Relaxed structures from a DFT study of a free-standing (-111) film of 6 cation layers cut from monoclinic (P21/c) HfO2; bare, doped with 1 La for Hf and 1 interstitial H per 44 Å² cell

They can include metastable forms, forms that only their symmetry keeps from distorting, and reference structures, such as a clean host or a free molecule. Many lattices were held, and may come from another functional. Learned potentials proposed many of the starting structures, and made any amorphous part.

A film (1 H, 23 Hf, 1 La and 48 O atoms), relaxed in r2SCAN+rVV10:
73
Lattice="6.6928 0 0 3.2212 6.5086 0 0 0 33" pbc="T T F"
O 8.47 4.326 7.004
O 5.513 3.478 7.444
O 0.286 0.135 7.561
O 3.37 2.309 7.916
Hf 3.531 4.419 7.895
Hf 5.356 1.534 8.164
O 7.212 6.456 8.176
Hf 7.117 4.402 8.435
Hf 2.066 0.825 8.453
O 7.305 2.267 8.944
O 5.124 5.352 9.155
O 2.348 4.507 9.499
O 5.11 1.833 10.123
O 2.349 1.106 10.502
O 6.858 4.192 10.733
Hf 7.063 2.028 11.044
O 3.404 6.494 11.172
Hf 5.347 5.565 11.278
Hf 8.801 4.935 11.477
O 4.051 4.031 11.622
Hf 3.84 2.012 11.748
O 7.302 6.348 12.039
O 1.881 2.908 12.254
O 5.766 2.129 12.615
O 5.136 6.02 13.289
O 9.038 5.207 13.66
O 3.609 1.792 13.878
Hf 7.061 6.113 14.182
O 6.866 4.086 14.295
Hf 2.112 3.206 14.439
Hf 5.577 2.531 14.613
O 0.819 1.649 14.746
Hf 3.849 6.13 14.868
O 4.086 3.945 15.176
O 5.343 0.528 15.391
O 5.78 6.231 15.775
O 1.91 3.625 16.419
O 5.819 2.815 16.798
O 3.611 5.911 17.013
Hf 3.854 3.729 17.311
O 3.651 1.701 17.457
Hf 5.588 0.808 17.578
Hf 2.357 0.144 17.77
O 7.512 5.765 17.889
Hf 7.313 3.737 18.004
O 0.86 1.554 18.328
O 5.343 4.645 18.54
O 2.555 3.86 18.873
O 5.393 1.166 19.582
O 2.601 0.421 19.978
O 7.084 3.515 20.143
Hf 7.301 1.331 20.487
O 3.67 5.813 20.636
Hf 5.587 4.913 20.737
Hf 2.357 4.262 20.855
O 4.274 3.345 20.957
Hf 4.145 1.328 21.188
O 7.525 5.641 21.494
O 2.114 2.268 21.706
O 6.044 1.507 22.067
O 5.415 5.06 22.804
O 2.595 4.537 22.951
O 3.795 1.021 23.309
Hf 7.393 5.425 23.65
Hf 2.363 2.497 23.776
O 1.219 0.91 24.299
Hf 4.03 5.38 24.282
La 5.749 1.921 24.414
O 7.413 3.526 24.386
O 3.832 3.376 24.916
O 8.866 6.122 24.897
O 5.905 5.501 25.339
H 6.219 4.876 25.996

A film (1 H, 23 Hf, 1 La and 48 O atoms), relaxed in r2SCAN+rVV10:
73
Lattice="6.6928 0 0 3.2212 6.5086 0 0 0 32.9" pbc="T T F"
O 8.461 4.329 6.992
O 5.505 3.48 7.432
O 0.279 0.137 7.549
O 3.362 2.311 7.903
Hf 3.523 4.421 7.883
Hf 5.348 1.536 8.151
O 7.204 6.458 8.165
Hf 2.058 0.827 8.441
Hf 7.109 4.405 8.424
O 7.297 2.269 8.932
O 5.116 5.354 9.143
O 2.34 4.509 9.487
O 5.101 1.835 10.11
O 2.34 1.107 10.49
O 6.849 4.193 10.722
Hf 7.055 2.029 11.032
O 3.396 6.495 11.161
Hf 5.338 5.566 11.267
Hf 8.792 4.936 11.466
O 4.042 4.031 11.61
Hf 3.831 2.012 11.737
O 7.293 6.349 12.027
O 1.872 2.908 12.243
O 5.757 2.128 12.604
O 5.126 6.021 13.279
O 9.028 5.207 13.648
O 3.599 1.79 13.867
Hf 7.052 6.112 14.171
O 6.856 4.084 14.28
Hf 2.102 3.205 14.427
Hf 5.567 2.529 14.602
O 7.504 1.647 14.738
Hf 3.839 6.128 14.857
O 4.074 3.944 15.162
O 5.334 0.525 15.382
O 5.772 6.222 15.766
O 1.898 3.634 16.406
O 5.808 2.816 16.784
O 3.6 5.909 17.004
Hf 3.842 3.728 17.298
O 3.639 1.697 17.428
Hf 5.577 0.808 17.566
Hf 2.345 0.147 17.759
O 7.506 5.766 17.898
Hf 7.302 3.734 17.993
O 0.845 1.554 18.311
O 5.334 4.644 18.525
O 2.546 3.831 18.863
O 5.375 1.208 19.567
O 2.588 0.435 19.963
O 7.069 3.52 20.137
Hf 7.284 1.338 20.476
O 3.646 5.815 20.558
Hf 5.569 4.927 20.714
Hf 2.343 4.271 20.84
O 4.269 3.36 20.98
Hf 4.135 1.341 21.174
O 7.507 5.652 21.464
O 2.102 2.269 21.687
O 6.039 1.46 22.073
O 5.363 5.176 22.77
O 2.596 4.579 22.921
O 3.772 1.048 23.301
Hf 7.374 5.448 23.603
Hf 2.328 2.504 23.749
O 7.316 3.512 24.127
Hf 4 5.409 24.267
La 5.706 1.954 24.45
O 1.223 0.956 24.47
O 3.772 3.403 24.892
O 8.824 6.14 24.88
O 5.904 5.386 25.307
H 5.984 6.132 25.908

A film (1 H, 23 Hf, 1 La and 48 O atoms), relaxed in r2SCAN+rVV10:
73
Lattice="6.6928 0 0 3.2212 6.5086 0 0 0 32.9" pbc="T T F"
O 8.461 4.335 6.978
O 5.504 3.487 7.416
O 0.278 0.145 7.535
O 3.361 2.321 7.894
Hf 3.522 4.43 7.869
Hf 5.348 1.544 8.139
O 7.202 6.467 8.148
Hf 2.057 0.835 8.428
Hf 7.108 4.412 8.408
O 7.297 2.277 8.92
O 5.116 5.361 9.128
O 2.337 4.522 9.471
O 5.101 1.838 10.099
O 2.339 1.112 10.478
O 6.849 4.197 10.708
Hf 7.053 2.034 11.021
O 3.395 6.5 11.153
Hf 5.337 5.571 11.25
Hf 8.792 4.938 11.452
O 4.04 4.035 11.588
Hf 3.829 2.017 11.726
O 7.293 6.353 12.013
O 1.871 2.912 12.233
O 5.755 2.139 12.593
O 5.127 6.014 13.263
O 9.028 5.204 13.636
O 3.598 1.792 13.855
Hf 7.054 6.112 14.151
O 6.859 4.086 14.279
Hf 2.1 3.204 14.426
Hf 5.566 2.532 14.594
O 7.502 1.645 14.724
Hf 3.839 6.124 14.84
O 4.072 3.941 15.16
O 5.334 0.525 15.365
O 5.772 6.226 15.741
O 1.898 3.62 16.411
O 5.81 2.812 16.778
O 3.6 5.902 16.987
Hf 3.838 3.72 17.303
O 3.641 1.691 17.43
Hf 5.579 0.804 17.542
Hf 2.349 0.125 17.73
O 7.509 5.758 17.866
Hf 7.299 3.734 18.003
O 0.857 1.544 18.293
O 5.334 4.638 18.515
O 2.547 3.83 18.885
O 5.397 1.201 19.543
O 2.578 0.415 19.922
O 7.065 3.501 20.141
Hf 7.306 1.316 20.425
O 3.648 5.806 20.607
Hf 5.577 4.92 20.76
Hf 2.348 4.254 20.876
O 4.278 3.35 21.014
Hf 4.085 1.32 21.096
O 7.575 5.668 21.395
O 2.088 2.224 21.653
O 6.05 1.488 22.061
O 5.446 5.285 22.747
O 2.494 4.441 23.043
O 3.805 1.056 23.143
Hf 7.377 5.434 23.578
Hf 2.345 2.449 23.726
Hf 5.748 1.838 24.018
O 7.064 3.457 24.013
O 1.058 1.183 24.525
La 4.121 5.354 24.666
O 4.076 2.915 24.795
O 8.722 6.479 24.774
O 6.322 5.687 25.435
H 6.818 6.349 25.922

A film (1 H, 23 Hf, 1 La and 48 O atoms), relaxed in r2SCAN+rVV10:
73
Lattice="6.6928 0 0 3.2212 6.5086 0 0 0 32.5" pbc="T T F"
O 8.496 4.301 7.022
O 5.537 3.454 7.458
O 0.312 0.108 7.576
O 3.395 2.285 7.935
Hf 3.557 4.394 7.914
Hf 5.381 1.51 8.176
O 7.237 6.431 8.184
Hf 2.092 0.797 8.467
Hf 7.142 4.378 8.451
O 7.331 2.242 8.955
O 5.151 5.327 9.174
O 2.371 4.483 9.517
O 5.134 1.807 10.135
O 2.373 1.083 10.516
O 6.881 4.165 10.75
Hf 7.091 2.002 11.052
O 3.43 6.467 11.183
Hf 5.37 5.54 11.301
Hf 8.823 4.914 11.495
O 4.076 4.004 11.643
Hf 3.863 1.984 11.761
O 7.322 6.322 12.056
O 1.905 2.885 12.271
O 5.793 2.089 12.62
O 5.154 6.006 13.31
O 9.057 5.193 13.677
O 3.631 1.765 13.892
Hf 7.077 6.092 14.21
O 6.888 4.059 14.301
Hf 2.13 3.191 14.445
Hf 5.608 2.486 14.61
O 0.852 1.629 14.755
Hf 3.863 6.122 14.892
O 4.117 3.926 15.14
O 5.365 0.501 15.421
O 5.8 6.192 15.804
O 1.944 3.641 16.441
O 5.849 2.781 16.767
O 3.607 5.873 17.038
Hf 3.95 3.721 17.218
O 3.657 1.68 17.411
Hf 5.576 0.796 17.671
Hf 2.351 0.135 17.809
Hf 7.322 3.697 18.003
O 7.576 5.738 18.046
O 0.812 1.527 18.31
O 5.404 4.615 18.391
O 2.726 3.649 18.953
H 2.82 2.698 19.142
O 5.282 1.425 19.644
O 2.513 0.609 19.942
O 7.291 3.443 20.108
O 3.338 5.842 20.538
Hf 7.198 1.326 20.578
La 5.481 4.773 20.854
Hf 2.205 4.319 21.213
Hf 3.964 1.267 21.336
O 3.949 3.268 21.384
O 7.473 5.721 21.729
O 1.881 2.128 21.946
O 5.922 1.558 22.194
O 5.147 5.578 22.998
O 2.419 4.518 23.263
O 3.734 1.124 23.45
Hf 2.244 2.522 23.939
Hf 7.081 5.517 24.013
O 6.972 3.457 24.056
Hf 5.646 1.869 24.201
O 0.93 1.143 24.642
Hf 4.013 5.491 24.574
O 4.05 3.242 24.83
O 8.717 6.427 24.939
O 5.772 5.541 25.478

A film (1 H, 23 Hf, 1 La and 48 O atoms), relaxed in r2SCAN+rVV10:
73
Lattice="6.6928 0 0 3.2212 6.5086 0 0 0 32.4" pbc="T T F"
O 8.561 4.329 7.016
O 5.607 3.475 7.461
O 0.381 0.131 7.583
O 3.465 2.297 7.908
Hf 3.629 4.414 7.898
Hf 5.451 1.53 8.195
O 7.315 6.451 8.236
Hf 2.159 0.829 8.477
Hf 7.213 4.393 8.452
O 7.396 2.262 8.968
O 5.216 5.349 9.17
O 2.455 4.469 9.505
O 5.197 1.855 10.15
O 2.439 1.115 10.525
O 6.954 4.187 10.748
Hf 7.148 2.028 11.084
O 3.495 6.487 11.174
Hf 5.438 5.572 11.278
Hf 8.905 4.909 11.47
O 4.155 4.035 11.634
Hf 3.925 2.031 11.783
O 7.411 6.352 12
O 1.973 2.903 12.293
O 5.857 2.117 12.659
O 5.247 6.058 13.304
O 9.14 5.19 13.625
O 3.678 1.777 13.91
Hf 7.242 6.128 14.076
O 6.951 4.089 14.265
Hf 2.175 3.213 14.549
Hf 5.644 2.552 14.678
Hf 3.925 6.105 14.847
O 0.96 1.641 14.916
O 5.481 0.52 15.234
O 4.11 3.944 15.168
O 6.045 6.032 15.839
H 6.109 5.069 15.985
O 8.566 3.879 16.501
O 5.826 3.028 16.8
O 3.896 5.868 16.955
O 3.424 1.74 17.371
Hf 3.798 3.751 17.457
La 5.574 0.697 17.687
Hf 2.3 0.196 18.037
Hf 7.265 3.728 18.213
O 7.279 5.724 18.316
O 0.895 1.642 18.572
O 5.2 4.572 18.78
O 2.52 3.912 19.032
O 5.321 1.413 19.875
O 2.511 0.487 20.145
O 7.052 3.575 20.366
Hf 7.224 1.407 20.703
O 3.549 5.888 20.696
Hf 5.512 4.961 20.91
Hf 2.277 4.359 21.113
O 4.199 3.448 21.301
Hf 4.027 1.382 21.386
O 7.451 5.732 21.672
O 2.046 2.301 21.908
O 5.984 1.551 22.339
O 5.246 5.481 22.877
O 2.483 4.587 23.23
O 3.779 1.163 23.494
Hf 2.319 2.606 23.956
Hf 7.188 5.537 23.956
O 7.08 3.482 24.194
Hf 5.722 1.893 24.282
O 1.021 1.136 24.549
Hf 4.079 5.523 24.497
O 4.092 3.309 24.85
O 8.794 6.442 24.968
O 5.834 5.593 25.384

A film (1 H, 23 Hf, 1 La and 48 O atoms), relaxed in r2SCAN+rVV10:
73
Lattice="6.6928 0 0 3.2212 6.5086 0 0 0 32.4" pbc="T T F"
O 8.508 4.344 6.981
O 5.551 3.498 7.417
O 0.327 0.151 7.53
O 3.409 2.328 7.89
Hf 3.57 4.439 7.871
Hf 5.395 1.553 8.13
O 7.251 6.475 8.142
Hf 2.106 0.839 8.425
Hf 7.155 4.423 8.411
O 7.345 2.285 8.912
O 5.163 5.371 9.135
O 2.385 4.53 9.474
O 5.148 1.847 10.089
O 2.39 1.121 10.473
O 6.893 4.212 10.708
Hf 7.105 2.046 11.007
O 0.224 0.003 11.145
Hf 5.382 5.585 11.268
Hf 8.835 4.96 11.452
O 4.088 4.047 11.604
Hf 3.882 2.023 11.714
O 7.332 6.363 12.026
O 1.92 2.926 12.213
O 5.809 2.141 12.576
O 5.168 6.048 13.285
O 9.067 5.232 13.63
O 3.649 1.804 13.851
Hf 7.079 6.121 14.186
O 6.91 4.098 14.316
Hf 2.168 3.228 14.381
Hf 5.614 2.523 14.573
O 0.857 1.671 14.74
Hf 3.863 6.153 14.869
O 4.192 3.997 15.096
O 5.351 0.519 15.395
O 5.807 6.261 15.816
O 2.1 3.654 16.329
O 5.679 2.711 16.732
O 3.598 5.922 16.995
Hf 3.929 3.748 17.228
Hf 5.547 0.816 17.658
O 3.553 1.809 17.698
Hf 2.346 0.145 17.825
La 7.332 3.679 18.047
O 7.476 5.916 17.992
O 0.798 1.337 18.53
O 5.233 4.708 18.666
O 2.753 4.144 19.074
H 3.283 4.943 19.261
O 5.387 1.168 19.749
O 2.579 0.371 20.152
O 7.143 3.43 20.472
Hf 7.302 1.248 20.646
Hf 5.592 4.859 20.912
O 3.626 5.745 20.861
O 4.274 3.292 21.2
Hf 2.313 4.19 21.249
Hf 4.104 1.244 21.331
O 7.526 5.609 21.696
O 2.133 2.141 21.934
O 6.04 1.429 22.284
O 5.343 5.226 22.913
O 2.556 4.403 23.281
O 3.856 0.985 23.477
Hf 2.401 2.4 23.98
Hf 7.253 5.365 23.989
Hf 5.799 1.717 24.24
O 7.169 3.302 24.242
O 1.093 0.932 24.503
Hf 4.16 5.335 24.522
O 4.176 3.119 24.862
O 8.87 6.278 24.967
O 5.907 5.441 25.419

A film (1 H, 23 Hf, 1 La and 48 O atoms), relaxed in r2SCAN+rVV10:
73
Lattice="6.6928 0 0 3.2212 6.5086 0 0 0 32.4" pbc="T T F"
O 8.57 4.307 7.019
O 5.612 3.461 7.461
O 0.388 0.111 7.576
O 3.47 2.287 7.92
Hf 3.631 4.399 7.911
Hf 5.455 1.514 8.179
O 7.314 6.435 8.196
Hf 2.167 0.806 8.464
Hf 7.22 4.381 8.45
O 7.405 2.245 8.953
O 5.226 5.334 9.172
O 2.452 4.475 9.516
O 5.207 1.818 10.136
O 2.446 1.092 10.514
O 6.959 4.168 10.745
Hf 7.161 2.006 11.054
O 3.504 6.47 11.179
Hf 5.447 5.543 11.28
Hf 8.899 4.912 11.498
O 4.156 4.011 11.643
Hf 3.93 1.993 11.767
O 7.399 6.329 12.042
O 1.971 2.883 12.285
O 5.867 2.098 12.624
O 5.234 6.029 13.3
O 9.148 5.169 13.659
O 3.687 1.782 13.888
Hf 7.167 6.097 14.19
O 6.951 4.065 14.263
Hf 2.182 3.204 14.482
Hf 5.664 2.514 14.607
O 0.933 1.65 14.854
Hf 3.978 6.115 14.86
O 4.123 3.903 15.176
O 5.486 0.51 15.254
O 5.967 6.214 15.843
O 1.903 3.77 16.52
O 5.829 2.927 16.78
O 3.841 5.793 16.98
Hf 3.914 3.71 17.287
O 3.474 1.738 17.557
La 5.581 0.647 17.673
Hf 2.342 0.083 17.888
Hf 7.232 3.65 18.108
O 7.336 5.621 18.35
O 0.935 1.573 18.537
O 5.217 4.504 18.723
H 2.713 2.699 19.073
O 2.586 3.669 19.066
O 5.343 1.357 19.89
O 2.521 0.43 20.15
O 7.082 3.518 20.335
O 3.526 5.796 20.623
Hf 7.239 1.333 20.674
Hf 5.52 4.899 20.862
Hf 2.266 4.314 21.186
O 4.206 3.387 21.3
Hf 4.04 1.313 21.385
O 7.444 5.666 21.691
O 2.047 2.243 21.915
O 6.007 1.452 22.341
O 5.228 5.429 22.853
O 2.481 4.521 23.236
O 3.781 1.098 23.497
Hf 2.317 2.527 23.962
Hf 7.176 5.474 23.955
O 7.077 3.417 24.173
Hf 5.725 1.825 24.273
Hf 4.08 5.46 24.487
O 1.023 1.075 24.58
O 4.09 3.248 24.842
O 8.793 6.371 24.956
O 5.829 5.523 25.381
